Relaxed structures from a DFT study of the aqueous cleavage of the Si-O bond of Si(CH3)2(OH)-OSi(OH)3 (a cluster model of a low-k organosilicate) by HF; 3 further explicit waters

They can include metastable forms and fragments. Learned potentials proposed many of the starting structures.

The reactants' complex (2 C, 1 F, 17 H, 8 O and 2 Si atoms, singlet), relaxed in B3LYP-D4 in a continuum of water:
30
pbc="F F F"
C -1.101 2.839 0.453
Si -1.44 1.021 0.478
C -3.199 0.558 0.814
O -0.424 0.371 1.628
O -1.031 0.36 -0.988
Si 0.094 0.079 -2.112
O -0.351 0.587 -3.601
O 0.185 -1.565 -2.206
O 1.517 0.779 -1.747
F -0.676 -2.272 1.851
O 3.137 -1.963 0.672
O 0.739 -2.986 0.091
O 2.185 0.595 0.872
H -0.033 3.034 0.264
H -1.373 3.303 1.415
H -1.686 3.329 -0.342
H -3.319 -0.538 0.839
H -3.862 0.958 0.03
H -3.53 0.963 1.784
H -0.527 -0.596 1.802
H -0.279 1.53 -3.816
H 0.724 -1.956 -2.911
H 1.833 0.753 -0.806
H -0.044 -2.602 1.045
H 3.492 -2.279 1.517
H 2.886 -1.02 0.829
H 1.658 -2.657 0.311
H 0.491 -2.519 -0.744
H 2.651 1.331 1.296
H 1.283 0.563 1.281

The products' complex (2 C, 1 F, 17 H, 8 O and 2 Si atoms, singlet), relaxed in B3LYP-D4 in a continuum of water:
30
pbc="F F F"
C 1.226 2.105 -1.667
Si 0.368 2.067 -0.035
C 0.442 3.605 0.977
O 0.858 0.81 0.906
O 0.823 -1.72 -0.023
Si -0.232 -2.734 0.733
O -1.756 -2.452 0.229
O -0.049 -2.549 2.338
O 0.057 -4.311 0.381
F -1.228 1.794 -0.371
O -2.096 -0.533 -1.673
O 0.349 -1.409 -2.629
O -0.225 -0.027 3.285
H 2.303 2.291 -1.525
H 1.107 1.146 -2.194
H 0.817 2.907 -2.303
H -0.124 3.485 1.914
H 1.488 3.841 1.232
H 0.022 4.458 0.42
H 0.381 0.139 4.023
H -1.923 -1.754 -0.452
H -0.124 -1.639 2.734
H 0.879 -4.709 0.703
H 0.912 -0.105 0.522
H -1.948 0.349 -1.283
H -2.942 -0.479 -2.144
H -0.573 -1.095 -2.482
H 0.259 -2.248 -3.106
H 0.19 0.413 2.506
H 0.739 -1.644 -1.017

An intermediate (2 C, 1 F, 17 H, 8 O and 2 Si atoms, singlet), relaxed in B3LYP-D4 in a continuum of water:
30
pbc="F F F"
C 0.604 -2.395 0.493
Si 0.425 -1.433 -1.114
C 1.924 -1.044 -2.182
O -1.156 -0.934 -1.628
O 0.493 0.177 -0.299
Si 1.117 1.035 0.866
O 0.443 0.592 2.311
O 2.738 0.899 1.114
O 0.745 2.618 0.526
F 0.083 -2.934 -2.048
O -2.651 0.523 -0.257
O -1.804 2.963 -0.427
O -2.18 -0.178 2.187
H 1.463 -2.026 1.077
H 0.729 -3.477 0.34
H -0.292 -2.239 1.117
H 2.734 -0.617 -1.569
H 1.651 -0.274 -2.925
H 2.314 -1.916 -2.726
H -2.209 -1.145 2.26
H 0.749 1.013 3.128
H 3.334 1.179 0.403
H 1.073 3.31 1.121
H -1.613 -1.619 -2.138
H -2.019 -0.081 -0.846
H -2.499 0.243 0.715
H -2.332 1.489 -0.346
H -0.864 2.931 -0.125
H -1.23 0.061 2.315
H -1.77 3.278 -1.344
